Relaxed surfaces of SiGe2P4 (I-42m)

Miller indices refer to the conventional cell with roughly a = 5.3 Å, c = 10.6 Å. A slab's termination, or an adsorbate's site, needn't be the most stable one. Unless it was free, the lattice is the bulk crystal's, which may come from another functional.

A (100) slab (8 Ge, 16 P and 4 Si atoms), relaxed in r2SCAN:
28
Lattice="5.2411 0 0 0 10.2602 0 0 0 24.5408" pbc="T T F"
P 0.841 0.763 7.11
P 4.401 9.497 7.11
Ge 5.05 2.521 8.35
Ge 0.192 7.739 8.35
Si 2.621 0 8.455
P 1.342 3.938 9.493
P 3.899 6.322 9.493
P 3.884 1.199 9.849
P 1.357 9.061 9.849
Si 0 5.13 10.878
Ge 2.52 2.626 11.017
Ge 2.721 7.635 11.017
P 1.217 1.084 12.199
P 4.024 9.176 12.199
P 3.838 4.046 12.342
P 1.404 6.214 12.342
Ge 5.14 2.505 13.523
Ge 0.101 7.756 13.523
Si 2.621 0 13.663
P 1.264 3.931 14.692
P 3.977 6.329 14.692
P 3.962 1.192 15.048
P 1.279 9.068 15.048
Si 0 5.13 16.086
Ge 2.429 2.609 16.19
Ge 2.812 7.651 16.19
P 3.461 4.367 17.431
P 1.78 5.893 17.431

A (101) slab (12 Ge, 24 P and 6 Si atoms), relaxed in r2SCAN with the first 16 atoms held:
42
Lattice="6.3287 0 0 -1.9884 9.5413 0 0 0 27.9022" pbc="T T F"
P 3.246 2.754 11.617
P -0.912 7.525 11.617
Ge 0.994 2.427 12.2
Ge 3.164 7.197 12.2
P -0.107 4.454 12.641
P 2.063 9.225 12.641
Si 4.159 3.866 13.367
Si 0 8.637 13.367
P 1.076 1.037 14.092
P 3.246 5.808 14.092
Ge 5.153 0.535 14.534
Ge 0.994 5.306 14.534
P 3.92 2.448 15.116
P -0.239 7.219 15.116
P 1.076 3.742 16.285
P 3.246 8.512 16.285
P 1.443 5.734 7.144
Ge 3.789 1.708 7.329
Ge -0.961 5.884 7.562
P 4.381 8.048 7.909
P 1.79 3.652 8.093
Si 2.296 7.416 8.623
Si -0.392 2.766 8.721
P 1.345 9.44 9.053
P 5.244 4.723 9.588
Ge -0.873 9.041 9.766
Ge 2.988 4.387 10.004
P -0.141 1.363 10.458
P 1.856 6.317 10.531
Ge 5.173 3.385 16.837
Ge 0.985 8.218 16.849
P 4.228 5.359 17.495
P 1.732 0.495 17.68
Si 2.109 4.766 18.026
Si 3.953 9.364 18.22
P 5.065 1.95 18.699
P 1.339 6.817 18.711
Ge -1.102 5.757 19.645
Ge 2.881 1.265 19.704
P 3.03 7.829 19.766
P 1.862 3.51 19.876
P -0.29 3.269 20.237

A (001) slab (12 Ge, 24 P and 6 Si atoms), relaxed in r2SCAN:
42
Lattice="5.2411 0 0 0 10.4821 0 0 0 29.2904" pbc="T T F"
Si 0.595 0.661 7.33
P 3.841 1.392 8.036
P 1.305 9.123 8.033
P 0.769 4.484 8.083
P 4.381 6.046 8.101
Ge 2.614 0.003 9.477
Ge 5.182 2.733 9.484
Ge 2.58 5.25 9.513
Ge 0.007 7.795 9.492
P 1.164 1.256 10.885
P 4.021 9.24 10.903
P 3.878 3.975 10.98
P 1.278 6.518 10.977
Si 2.531 2.579 12.107
Si 2.634 7.902 12.086
P 3.965 1.214 13.214
P 1.152 3.997 13.21
P 3.993 6.474 13.191
P 1.224 9.278 13.199
Ge 2.567 5.25 14.623
Ge 5.219 7.868 14.621
Ge 5.188 2.611 14.667
Ge 2.599 10.476 14.67
P 1.373 1.388 16.1
P 3.772 3.864 16.081
P 1.344 6.648 16.076
P 3.845 9.066 16.091
Si 5.151 5.283 17.184
Si 0.014 10.442 17.205
P 3.899 1.343 18.314
P 1.258 3.887 18.31
P 3.784 6.606 18.405
P 1.4 9.104 18.387
Ge 2.628 0.066 19.798
Ge 5.201 2.612 19.777
Ge 2.562 5.128 19.806
Ge 5.234 7.859 19.813
P 1.76 1.816 21.189
P 3.39 3.377 21.207
P 1.22 6.47 21.254
P 3.925 9.221 21.258
Si 3.215 7.201 21.961

A (112) slab (8 Ge, 16 P and 4 Si atoms), relaxed in r2SCAN with the first 14 atoms held:
28
Lattice="6.3287 0 0 0 7.412 0 0 0 23.8464" pbc="T T F"
P 2.063 3.706 9.954
P 1.932 0 10.136
P 5.417 1.741 10.229
P 5.417 5.671 10.229
Ge 3.164 1.853 10.888
Si 0 3.706 10.888
Ge 3.164 5.559 10.888
P 6.221 0 12.958
P 6.09 3.706 13.14
P 3.246 1.965 13.233
P 3.246 5.447 13.233
Si 4.159 0 13.892
Ge 0.994 1.853 13.892
Ge 0.994 5.559 13.892
P 0.908 1.146 6.621
P 0.908 6.266 6.621
P 4.17 0 6.965
P 4.265 3.706 6.968
Ge 5.314 1.842 7.851
Ge 5.314 5.57 7.851
Si 2.238 0 7.966
P 4.029 0 16.13
P 1.056 1.719 16.239
P 4.119 3.706 16.182
P 1.056 5.693 16.239
Si 1.966 3.706 16.401
Ge 5.147 1.81 17.15
Ge 5.147 5.602 17.15
